Relaxed crystal structures

Ti5CuSn3 (P63/mcm), relaxed in r2SCAN:
{"group": "P6_3/mcm", "cell": {"a": 8.164, "c": 5.563}, "sites": [["Ti", "4d", "1/3", "2/3", 0], ["Ti", "6g", 0.267, 0, 0.25], ["Sn", "6g", 0.6167, 0, 0.25], ["Cu", "2b", 0, 0, 0]]}

Ti5Ga4 (P63/mcm), relaxed in r2SCAN:
{"group": "P6_3/mcm", "cell": {"a": 7.83, "c": 5.423}, "sites": [["Ti", "4d", "1/3", "2/3", 0], ["Ti", "6g", 0.2808, 0, 0.25], ["Ga", "6g", 0.6196, 0, 0.25], ["Ga", "2b", 0, 0, 0]]}

Zr5Ga4 (P63/mcm), relaxed in r2SCAN:
{"group": "P6_3/mcm", "cell": {"a": 8.384, "c": 5.739}, "sites": [["Zr", "4d", "1/3", "2/3", 0], ["Zr", "6g", 0.2749, 0, 0.25], ["Ga", "6g", 0.6206, 0, 0.25], ["Ga", "2b", 0, 0, 0]]}

Zr5Al4 (P63/mcm), relaxed in r2SCAN:
{"group": "P6_3/mcm", "cell": {"a": 8.447, "c": 5.785}, "sites": [["Zr", "4d", "1/3", "2/3", 0], ["Zr", "6g", 0.29, 0, 0.25], ["Al", "6g", 0.63, 0, 0.25], ["Al", "2b", 0, 0, 0]]}

LiZr5Sn3 (P63/mcm), relaxed in r2SCAN:
{"group": "P6_3/mcm", "cell": {"a": 8.685, "c": 5.934}, "sites": [["Zr", "4d", "1/3", "2/3", 0], ["Zr", "6g", 0.2937, 0, 0.25], ["Sn", "6g", 0.6333, 0, 0.25], ["Li", "2b", 0, 0, 0]]}

Zr5In3Ga (P63/mcm), relaxed in r2SCAN:
{"group": "P6_3/mcm", "cell": {"a": 8.756, "c": 5.885}, "sites": [["Zr", "4d", "1/3", "2/3", 0], ["Zr", "6g", 0.2621, 0, 0.25], ["In", "6g", 0.6142, 0, 0.25], ["Ga", "2b", 0, 0, 0]]}

Zr5In3Al (P63/mcm), relaxed in r2SCAN:
{"group": "P6_3/mcm", "cell": {"a": 8.759, "c": 5.902}, "sites": [["Zr", "4d", "1/3", "2/3", 0], ["Zr", "6g", 0.2683, 0, 0.25], ["In", "6g", 0.6177, 0, 0.25], ["Al", "2b", 0, 0, 0]]}

Zr5ZnIn3 (P63/mcm), relaxed in r2SCAN:
{"group": "P6_3/mcm", "cell": {"a": 8.714, "c": 5.917}, "sites": [["Zr", "4d", "1/3", "2/3", 0], ["Zr", "6g", 0.2703, 0, 0.25], ["In", "6g", 0.6197, 0, 0.25], ["Zn", "2b", 0, 0, 0]]}

Zr5CuIn3 (P63/mcm), relaxed in r2SCAN:
{"group": "P6_3/mcm", "cell": {"a": 8.69, "c": 5.898}, "sites": [["Zr", "4d", "1/3", "2/3", 0], ["Zr", "6g", 0.2644, 0, 0.25], ["In", "6g", 0.617, 0, 0.25], ["Cu", "2b", 0, 0, 0]]}

Zr5BeIn3 (P63/mcm), relaxed in r2SCAN:
{"group": "P6_3/mcm", "cell": {"a": 8.686, "c": 5.81}, "sites": [["Zr", "4d", "1/3", "2/3", 0], ["Zr", "6g", 0.2478, 0, 0.25], ["In", "6g", 0.6118, 0, 0.25], ["Be", "2b", 0, 0, 0]]}
